Relaxed point defects in SnSi2O6 (C2/c)

Each is one defect in a periodic cell, named by the atoms that it adds and removes. Nearby atoms may have rearranged, and its site needn't be the most stable one. Unless it was free, the lattice is the bulk crystal's, which may come from another functional.

Sn in place of one O atom (O47Si16Sn9, charge +4), loosely relaxed in r2SCAN:
72
Lattice="-9.7028 0 0.0069 -1.7918 8.9196 5.0463 1.7918 8.9196 -5.0463" pbc="T T T"
O -4.555 8.848 -4.793
O -7.092 8.251 -4.302
Si -5.545 8.106 -3.756
Si -1.581 8.153 -3.833
Sn 1.329 9.916 -3.778
O -0.203 11.084 -3.426
O -0.008 8.298 -3.272
O -2.512 8.755 -2.658
O -0.583 4.537 -2.375
O -0.538 13.515 -2.366
O -5.438 8.629 -2.256
O -7.872 9.512 -1.798
O -3.079 13.981 -1.782
O -3.039 5.127 -1.717
O -2.812 11.199 -1.639
Si -7.281 5.223 -1.408
O -7.77 6.72 -1.386
Sn 0.453 8.026 -1.314
Si -2.459 9.672 -1.335
Sn -4.374 12.364 -1.332
Sn -4.428 3.56 -1.193
Si -1.462 5.138 -1.177
Si -6.296 9.578 -1.222
O -5.851 11.103 -1.173
Si -1.504 14.108 -1.196
O -1.153 15.646 -0.942
O -5.746 5.112 -0.742
O -0.81 6.558 -0.695
O -0.894 9.497 -0.724
O -5.713 14.019 -0.677
O -6.268 2.363 -0.64
Si -7.227 14.614 -0.461
O -8.142 4.29 -0.343
O -3.419 9.095 -0.168
O -8.204 13.38 -0.18
O -1.441 4.286 0.207
O -1.42 13.242 0.16
O -6.299 8.922 0.251
Si -7.429 3.064 0.478
O -3.916 12.655 0.7
O -3.981 3.87 0.768
O -8.812 8.247 0.822
O -3.808 6.707 0.923
O -8.47 2.009 0.993
O -3.73 15.522 1.044
O -8.595 11.026 1.082
O -6.93 15.403 1.052
Si -3.404 8.233 1.188
Si -8.188 12.551 1.212
Sn -5.31 5.528 1.305
Sn -9.368 5.842 1.317
Sn -0.481 9.871 1.268
Si -2.35 12.588 1.301
Sn -5.108 14.191 1.316
Si -2.44 3.671 1.365
Si -7.212 8.307 1.405
O -6.899 6.725 1.631
O -1.969 11.078 1.611
O -6.589 3.83 1.67
O -1.815 8.265 1.773
O -6.632 12.732 1.854
O -9.12 13.366 2.252
O -4.329 8.864 2.355
O -7.231 9.188 2.782
O -9.778 9.521 3.306
O -9.604 6.767 3.554
O -4.809 11.185 3.558
Sn -1.514 8.013 3.797
Si -4.344 9.664 3.753
Si -8.263 9.659 3.925
O -2.766 9.595 4.333
O -5.264 8.955 4.874

Sn in place of one O atom (O47Si16Sn9, charge +6), loosely relaxed in r2SCAN:
72
Lattice="-9.7028 0 0.0069 -1.7918 8.9196 5.0463 1.7918 8.9196 -5.0463" pbc="T T T"
O -4.531 8.911 -4.795
O -7.083 8.187 -4.443
Si -5.541 8.041 -3.891
Si -1.61 8.174 -3.884
Sn 1.351 9.884 -3.87
O -0.126 11.104 -3.504
O -0.011 8.277 -3.34
O -2.473 8.785 -2.664
O -5.483 8.376 -2.328
O -0.575 4.576 -2.237
O -0.546 13.42 -2.214
O -7.819 9.453 -1.883
O -3.024 5.187 -1.658
O -3.093 13.98 -1.695
O -2.718 11.248 -1.612
Sn 0.419 8.144 -1.394
Si -7.286 5.249 -1.304
Si -6.229 9.427 -1.298
Si -2.446 9.703 -1.349
O -5.723 10.923 -1.29
Sn -4.339 12.29 -1.255
Sn -4.4 3.606 -1.152
Si -1.476 5.197 -1.071
O -7.938 6.682 -1.061
Si -1.518 14.076 -1.102
O -1.15 15.628 -0.94
O -6.324 2.417 -0.667
O -5.771 5.117 -0.653
O -0.884 9.55 -0.707
O -5.705 13.829 -0.74
Si -7.218 14.418 -0.699
O -0.765 6.636 -0.567
O -3.445 9.118 -0.219
O -8.261 13.332 -0.171
O -8.176 4.407 -0.098
O -6.302 8.814 0.204
O -1.446 13.293 0.299
O -1.301 4.519 0.435
Si -7.398 3.043 0.562
O -6.931 15.387 0.712
O -3.893 3.931 0.79
O -8.838 8.254 0.847
O -3.938 12.663 0.795
O -8.442 1.953 0.949
O -3.906 6.756 0.931
Sn -9.117 6.103 0.988
O -3.795 15.549 1.003
Si -3.468 8.279 1.151
O -8.623 11.071 1.232
Sn -0.534 9.939 1.289
Si -8.237 12.614 1.283
Sn -5.155 14.211 1.307
Sn -5.292 5.488 1.401
Si -7.212 8.335 1.412
Si -2.383 12.629 1.426
Si -2.377 3.701 1.456
O -7.078 6.662 1.615
O -6.531 3.783 1.73
O -1.857 8.289 1.707
O -2.01 11.113 1.729
O -6.675 12.835 1.913
O -4.378 8.932 2.315
O -9.164 13.455 2.335
O -7.202 9.207 2.777
O -9.576 6.318 3.022
O -9.751 9.399 3.268
O -4.764 11.26 3.572
Sn -1.561 7.988 3.691
Si -4.351 9.715 3.723
Si -8.257 9.692 3.908
O -2.763 9.585 4.265
O -5.272 9.002 4.842

Sn in place of one O atom (O47Si16Sn9, charge -2), loosely relaxed in r2SCAN:
72
Lattice="-9.7028 0 0.0069 -1.7918 8.9196 5.0463 1.7918 8.9196 -5.0463" pbc="T T T"
O -4.339 8.639 -4.675
O -6.961 7.972 -4.279
Si -1.548 8.198 -3.818
Si -5.481 8.064 -3.63
Sn -8.37 10.029 -3.637
O -0.404 11.085 -3.415
O -4.977 6.601 -3.212
O -0.008 8.331 -3.222
O -2.51 8.866 -2.705
O -0.59 4.541 -2.403
O -0.533 13.485 -2.36
O -5.505 9.027 -2.322
O -3.039 5.019 -1.781
O -3.018 13.976 -1.788
O -7.642 6.85 -1.728
O -7.959 9.575 -1.607
O -2.925 11.172 -1.538
Si -7.226 5.357 -1.388
Si -7.258 14.214 -1.408
Sn -4.404 3.447 -1.29
Si -2.452 9.656 -1.296
Sn -4.416 12.437 -1.305
Si -1.498 5.181 -1.208
Sn -9.249 7.954 -1.217
Si -1.479 14.075 -1.18
Si -6.385 9.692 -1.127
Sn -9.078 2.395 -0.964
O -1.053 6.683 -0.97
O -5.93 11.224 -1
O -1.084 15.573 -0.875
O -5.861 2.172 -0.828
O -5.704 5.082 -0.778
O -0.896 9.535 -0.761
O -5.727 14.073 -0.774
O -3.38 8.915 -0.199
O -8.205 13.764 -0.164
O -8.166 4.958 -0.117
O -1.447 4.298 0.164
O -1.458 13.191 0.172
O -6.276 8.906 0.277
O -8.469 11.306 0.593
O -3.961 3.859 0.701
O -8.74 8.155 0.715
O -4.025 12.874 0.674
O -3.727 6.582 0.885
O -3.736 15.578 1.033
Si -8.13 3.783 1.08
Si -8.153 12.754 1.104
Sn -5.26 5.449 1.242
Si -3.32 8.106 1.205
Si -2.436 3.697 1.328
Sn -10.074 10.115 1.272
Si -2.508 12.595 1.264
Sn -5.29 14.398 1.26
Si -7.246 8.165 1.358
O -2.364 11.04 1.383
O -6.713 6.688 1.642
O -6.582 3.916 1.758
O -6.617 12.796 1.767
O -1.839 8.122 1.859
O -9.08 4.351 2.322
O -4.412 8.714 2.263
O -9.09 13.302 2.346
O -7.315 8.963 2.77
O -9.443 6.798 3.314
O -4.71 11.098 3.448
Si -4.288 9.552 3.638
Sn -11.048 7.861 3.83
O -9.699 9.509 3.914
O -2.74 9.391 4.131
Si -8.069 9.537 4.075
O -5.199 8.944 4.839

Sn in place of one O atom (O47Si16Sn9, charge -4), loosely relaxed in r2SCAN:
72
Lattice="-9.7028 0 0.0069 -1.7918 8.9196 5.0463 1.7918 8.9196 -5.0463" pbc="T T T"
O -4.397 8.684 -4.819
O -6.845 7.9 -4.389
Si -1.584 8.196 -3.826
Sn 1.236 9.984 -3.769
Si -5.416 8.137 -3.655
O -0.666 10.955 -3.607
O -0.093 8.221 -3.165
O -4.822 6.778 -3.038
O -2.554 8.907 -2.724
Sn -7.581 12.288 -2.395
O -5.587 9.103 -2.326
O -0.638 13.454 -2.327
O -0.436 4.554 -2.236
O -3.059 14.202 -1.846
O -2.96 5.044 -1.715
O -8.078 9.315 -1.586
O -7.805 6.644 -1.467
O -2.645 11.313 -1.537
Si -2.426 9.763 -1.36
Sn -4.335 3.549 -1.268
Si -7.284 5.162 -1.316
Sn -4.43 12.384 -1.322
O -5.786 2.308 -1.224
Sn 0.366 7.849 -1.207
Si -1.552 14.22 -1.226
Si -7.274 14.399 -1.169
Si -1.431 5.102 -1.086
Si -6.562 9.57 -1.104
O -1.094 15.726 -1.05
O -6.478 11.153 -0.904
O -5.706 5.167 -0.828
O -1.093 6.623 -0.745
O -0.93 9.472 -0.716
O -5.822 14.699 -0.538
O -8.148 4.343 -0.234
O -3.466 9.169 -0.248
O -8.249 13.846 0.061
O -7.565 1.736 0.247
O -1.512 13.468 0.207
O -1.366 4.205 0.261
O -6.335 8.803 0.303
O -3.853 4.052 0.644
O -3.805 6.775 0.804
O -8.848 8.299 0.81
O -8.686 11.242 0.845
Si -7.653 3.211 0.853
O -3.949 12.842 0.953
Si -3.411 8.289 1.113
O -3.704 15.569 1.112
Sn -5.28 5.528 1.215
Sn -10.133 9.921 1.245
Si -8.189 12.72 1.209
Sn -5.264 14.419 1.326
Si -2.44 3.618 1.38
O -6.205 3.742 1.393
Si -2.382 12.735 1.364
Si -7.316 8.19 1.479
O -1.906 11.215 1.492
O -6.882 6.645 1.583
O -1.876 8.403 1.705
O -6.623 12.821 1.775
O -4.444 8.85 2.228
O -9.166 13.261 2.361
O -7.363 8.996 2.852
O -9.732 6.736 3.149
O -9.743 9.556 3.197
O -4.687 11.161 3.467
Si -4.295 9.625 3.646
Sn -1.37 8.044 3.785
O -2.726 9.546 4.031
Si -8.317 9.812 4.101
O -5.157 8.901 4.815

Sn in place of one O atom (O47Si16Sn9, charge +3, atomic moments summing to 0.8 μB), loosely relaxed in r2SCAN:
72
Lattice="-9.7028 0 0.0069 -1.7918 8.9196 5.0463 1.7918 8.9196 -5.0463" pbc="T T T"
O -4.515 8.815 -4.786
O -7.021 8.303 -4.269
Si -1.566 8.154 -3.823
Si -5.472 8.126 -3.67
Sn -8.331 9.931 -3.625
O -5.087 6.584 -3.466
O -0.244 11.075 -3.388
O 0.006 8.317 -3.258
O -2.514 8.832 -2.698
O -0.558 13.526 -2.365
O -0.553 4.469 -2.258
O -5.43 8.953 -2.286
O -3.07 5.045 -1.752
O -3.057 14.001 -1.755
O -7.634 6.809 -1.657
O -7.918 9.515 -1.618
O -2.859 11.228 -1.548
Si -7.179 5.315 -1.4
Sn -4.384 3.408 -1.278
Sn 0.451 7.916 -1.307
Si -2.467 9.686 -1.34
Si -1.544 5.223 -1.16
Sn -4.434 12.369 -1.231
Si -1.492 14.119 -1.174
Si -7.357 14.155 -1.173
Si -6.327 9.585 -1.101
O -5.902 2.178 -1.02
Sn -9.228 2.62 -1.031
O -1.061 6.711 -0.927
O -5.915 11.119 -0.89
O -1.128 15.648 -0.921
O -5.689 5.066 -0.717
O -0.904 9.524 -0.743
O -5.773 13.965 -0.682
O -8.228 4.78 -0.195
O -8.298 13.344 -0.161
O -3.398 9.089 -0.15
O -1.402 4.284 0.17
O -1.427 13.26 0.196
O -6.291 8.672 0.258
O -3.902 3.79 0.72
O -8.851 8.178 0.748
O -3.942 12.734 0.771
O -3.731 6.677 0.895
O -8.594 10.999 1.067
O -3.733 15.519 1.072
Si -3.366 8.209 1.195
Sn -0.437 9.789 1.217
Si -8.196 12.535 1.237
Sn -5.086 5.357 1.272
Si -7.317 8.075 1.336
Si -2.396 12.652 1.314
Sn -5.304 14.352 1.302
Si -2.362 3.678 1.362
Si -7.898 4.927 1.378
O -7.037 6.411 1.483
O -6.629 3.98 1.799
O -1.812 8.318 1.818
O -1.824 11.181 1.775
O -6.643 12.731 1.802
O -9.129 4.637 2.336
O -4.357 8.777 2.335
O -9.145 13.209 2.408
O -7.239 8.752 2.776
O -9.704 9.53 3.296
O -4.623 11.15 3.508
O -9.521 6.772 3.687
Si -4.296 9.594 3.721
Sn -1.398 7.926 3.848
Si -8.104 9.557 3.888
O -2.707 9.531 4.254
O -5.219 8.937 4.862

Sn in place of one O atom (O47Si16Sn9, charge +5, atomic moments summing to 0.9 μB), loosely relaxed in r2SCAN:
72
Lattice="-9.7028 0 0.0069 -1.7918 8.9196 5.0463 1.7918 8.9196 -5.0463" pbc="T T T"
O -4.531 8.849 -4.804
O -7.083 8.199 -4.372
Si -1.596 8.17 -3.866
Si -5.54 8.067 -3.82
Sn 1.35 9.897 -3.84
O -0.155 11.088 -3.468
O -0.006 8.282 -3.314
O -2.481 8.78 -2.659
O -0.588 4.589 -2.318
O -5.456 8.497 -2.286
O -0.546 13.464 -2.292
O -7.845 9.472 -1.848
O -3.041 5.166 -1.693
O -3.092 13.984 -1.746
O -2.772 11.231 -1.623
Si -7.293 5.222 -1.35
Sn 0.427 8.093 -1.362
Si -6.262 9.504 -1.263
Si -2.453 9.697 -1.341
Sn -4.367 12.341 -1.299
Sn -4.408 3.576 -1.173
O -5.792 11.015 -1.224
Si -1.516 14.094 -1.157
Si -1.478 5.178 -1.124
O -7.888 6.678 -1.141
O -1.164 15.64 -0.951
O -5.762 5.109 -0.702
O -0.888 9.535 -0.711
O -5.713 13.934 -0.714
O -6.278 2.373 -0.648
O -0.8 6.611 -0.621
Si -7.229 14.519 -0.566
O -8.161 4.29 -0.261
O -3.428 9.106 -0.193
O -8.228 13.336 -0.181
O -6.3 8.867 0.225
O -1.439 13.271 0.225
O -1.392 4.397 0.305
Si -7.408 3.036 0.516
O -3.932 12.666 0.746
O -3.946 3.885 0.78
O -8.826 8.246 0.845
O -3.866 6.731 0.926
O -6.938 15.379 0.909
O -8.418 1.935 0.985
O -3.779 15.549 1.007
Sn -9.189 6.042 1.123
Si -3.437 8.253 1.169
O -8.618 11.048 1.182
Sn -5.308 5.498 1.344
Sn -0.523 9.912 1.292
Si -8.212 12.582 1.253
Sn -5.136 14.206 1.312
Si -2.409 3.681 1.405
Si -7.205 8.327 1.411
Si -2.372 12.622 1.363
O -6.996 6.694 1.627
O -6.571 3.807 1.697
O -1.836 8.276 1.739
O -1.996 11.111 1.685
O -6.652 12.768 1.886
O -4.355 8.902 2.331
O -9.137 13.449 2.271
O -7.204 9.201 2.779
O -9.611 6.588 3.327
O -9.758 9.455 3.292
O -4.761 11.233 3.564
Sn -1.517 7.97 3.741
Si -4.33 9.696 3.733
Si -8.251 9.666 3.918
O -2.748 9.578 4.289
O -5.259 8.998 4.857

Sn in place of one O atom (O47Si16Sn9, charge -1, atomic moments summing to 0.9 μB), loosely relaxed in r2SCAN:
72
Lattice="-9.7028 0 0.0069 -1.7918 8.9196 5.0463 1.7918 8.9196 -5.0463" pbc="T T T"
O -4.408 8.731 -4.742
O -6.969 8.096 -4.311
Si -1.55 8.169 -3.84
Si -5.475 8.105 -3.67
Sn -8.396 10.015 -3.66
O -0.43 11.06 -3.415
O -4.99 6.62 -3.317
O -0.008 8.326 -3.238
O -2.526 8.838 -2.735
O -0.578 4.531 -2.378
O -0.528 13.468 -2.358
O -5.489 9.045 -2.349
O -3.037 5.031 -1.769
O -3.018 13.971 -1.773
O -7.61 6.889 -1.724
O -7.966 9.592 -1.626
O -2.919 11.169 -1.549
Si -7.208 5.394 -1.361
Si -7.285 14.155 -1.354
Sn -4.397 3.456 -1.269
Si -2.467 9.647 -1.342
Sn -4.412 12.43 -1.286
Si -1.494 5.178 -1.194
Sn -9.236 7.941 -1.232
Si -6.381 9.693 -1.159
Si -1.472 14.07 -1.185
O -5.943 11.226 -0.994
O -5.901 2.215 -0.878
O -1.035 6.677 -0.946
O -1.085 15.575 -0.905
Sn -9.078 2.465 -0.832
O -5.687 5.115 -0.761
O -0.906 9.512 -0.797
O -5.739 14.038 -0.743
O -3.384 8.933 -0.217
O -8.23 13.578 -0.166
O -8.162 5.023 -0.089
O -1.438 4.267 0.164
O -6.267 8.884 0.229
O -1.439 13.208 0.18
O -3.962 3.865 0.712
O -8.75 8.215 0.734
O -3.997 12.811 0.707
O -3.685 6.59 0.918
O -8.536 11.188 0.895
O -3.727 15.543 1.033
Si -8.114 3.851 1.107
Si -3.327 8.13 1.184
Sn -0.452 9.967 1.218
Si -8.183 12.7 1.192
Si -2.439 3.678 1.334
Sn -5.241 5.464 1.261
Si -7.218 8.181 1.341
Si -2.461 12.605 1.281
Sn -5.288 14.37 1.272
O -2.216 11.047 1.427
O -6.716 6.695 1.628
O -6.577 3.928 1.771
O -1.813 8.214 1.821
O -6.627 12.786 1.793
O -4.403 8.741 2.242
O -9.085 4.348 2.339
O -9.107 13.336 2.386
O -7.238 8.992 2.741
O -9.486 6.743 3.4
O -4.71 11.095 3.468
O -9.688 9.525 3.609
Si -4.304 9.544 3.642
Sn -1.362 7.866 3.818
Si -8.072 9.579 3.983
O -2.766 9.361 4.151
O -5.223 8.912 4.822

Sn in place of one O atom (O47Si16Sn9, charge -3, atomic moments summing to 0.7 μB), loosely relaxed in r2SCAN:
72
Lattice="-9.7028 0 0.0069 -1.7918 8.9196 5.0463 1.7918 8.9196 -5.0463" pbc="T T T"
O -4.439 8.661 -4.837
O -6.941 8.051 -4.353
Si -1.598 8.221 -3.825
Si -5.454 8.152 -3.657
Sn 1.228 9.98 -3.73
O -0.606 10.993 -3.585
O -0.076 8.284 -3.202
O -4.902 6.747 -3.113
O -2.561 8.912 -2.71
Sn -7.39 12.276 -2.377
O -0.45 4.55 -2.257
O -5.566 9.094 -2.312
O -0.565 13.42 -2.327
O -3.016 14.156 -1.875
O -2.968 5.051 -1.734
O -8.056 9.297 -1.601
O -7.817 6.645 -1.506
O -2.628 11.317 -1.525
Sn -4.351 3.558 -1.288
Si -7.286 5.169 -1.334
Si -2.431 9.764 -1.342
Sn -4.382 12.389 -1.34
O -5.792 2.299 -1.2
Sn 0.362 7.848 -1.213
Si -1.511 14.19 -1.241
Si -1.434 5.106 -1.105
Si -6.539 9.531 -1.079
Si -7.327 14.378 -1.132
O -1.084 15.707 -1.067
O -5.705 5.185 -0.846
O -1.102 6.633 -0.78
O -6.457 11.11 -0.849
O -0.926 9.467 -0.717
O -5.841 14.617 -0.559
O -8.143 4.357 -0.24
O -3.473 9.186 -0.225
O -8.302 13.847 0.079
O -7.599 1.716 0.227
O -1.49 13.45 0.197
O -1.344 4.225 0.259
O -6.328 8.742 0.314
O -3.851 4.08 0.618
Si -7.598 3.206 0.792
O -3.822 6.801 0.833
O -8.858 8.287 0.803
O -8.688 11.234 0.821
O -3.944 12.859 0.898
Si -3.422 8.312 1.138
O -3.713 15.592 1.112
Sn -5.287 5.54 1.2
Sn -10.134 9.928 1.238
Si -8.202 12.706 1.216
O -6.159 3.723 1.336
Si -2.456 3.651 1.338
Si -2.38 12.727 1.345
Sn -5.27 14.429 1.32
Si -7.334 8.156 1.483
O -1.922 11.202 1.498
O -6.907 6.61 1.614
O -1.885 8.421 1.732
O -6.63 12.815 1.763
O -4.409 8.897 2.28
O -9.177 13.227 2.372
O -7.369 8.988 2.841
O -9.732 6.729 3.183
O -9.758 9.543 3.188
O -4.659 11.203 3.51
Si -4.301 9.662 3.7
Sn -1.382 8.042 3.771
Si -8.321 9.792 4.075
O -2.745 9.53 4.201
O -5.212 8.946 4.83

Sn in place of one Si atom (O48Si15Sn9, charge -2), loosely relaxed in r2SCAN:
72
Lattice="-9.7028 0 0.0069 -1.7918 8.9196 5.0463 1.7918 8.9196 -5.0463" pbc="T T T"
O -4.523 8.83 -4.856
O -6.983 8.28 -4.354
Si -1.564 8.11 -3.812
Si -5.453 8.124 -3.698
Sn 1.272 9.729 -3.655
O -0.192 11.074 -3.592
O -4.988 6.598 -3.543
O -0.017 8.173 -3.232
O -6.799 10.681 -3.122
O -2.512 8.841 -2.728
O -0.585 4.457 -2.351
O -5.364 8.87 -2.275
O -0.562 13.378 -2.333
O -7.355 6.975 -2.155
O -3.071 5.024 -1.818
O -3.022 14.004 -1.751
O -8.078 9.402 -1.617
Si -7.201 5.504 -1.542
O -2.841 11.157 -1.511
Si -6.43 9.768 -1.381
Si -7.308 14.114 -1.378
Sn -4.424 3.485 -1.26
Si -2.437 9.619 -1.31
Sn -4.407 12.377 -1.349
Si -1.511 5.185 -1.243
Sn -9.068 7.612 -1.184
Si -1.468 14.095 -1.199
O -1.161 6.739 -1.106
O -1.018 15.613 -1.001
O -5.927 2.264 -0.92
O -5.768 5.105 -0.761
O -5.841 11.167 -0.809
O -5.74 13.974 -0.776
O -0.897 9.444 -0.739
O -8.417 5.612 -0.457
O -3.386 8.944 -0.181
O -8.229 13.466 -0.184
O -6.351 8.909 0.094
O -1.447 4.409 0.174
O -1.415 13.292 0.203
Sn -8.389 3.489 0.692
O -3.925 3.856 0.704
O -3.929 12.729 0.691
O -8.779 8.238 0.81
O -3.74 6.615 1.005
O -8.639 11.108 0.968
O -3.782 15.514 0.987
Si -3.341 8.148 1.208
Sn -10.121 9.831 1.201
Si -8.208 12.623 1.182
Sn -5.292 14.274 1.205
Si -2.377 3.69 1.299
Sn -5.302 5.429 1.279
Si -7.169 8.26 1.299
Si -2.385 12.581 1.291
O -1.943 11.065 1.517
O -6.673 6.78 1.619
O -6.526 3.88 1.746
O -1.778 8.273 1.788
O -6.647 12.72 1.78
O -9.235 4.438 2.3
O -9.12 13.29 2.346
O -4.26 8.834 2.354
O -7.157 9.088 2.697
O -9.68 9.539 3.238
O -4.701 11.148 3.533
O -9.471 6.756 3.556
Sn -11.012 7.951 3.783
Si -4.242 9.635 3.759
Si -8.13 9.658 3.854
O -2.685 9.511 4.352
O -5.168 8.917 4.875
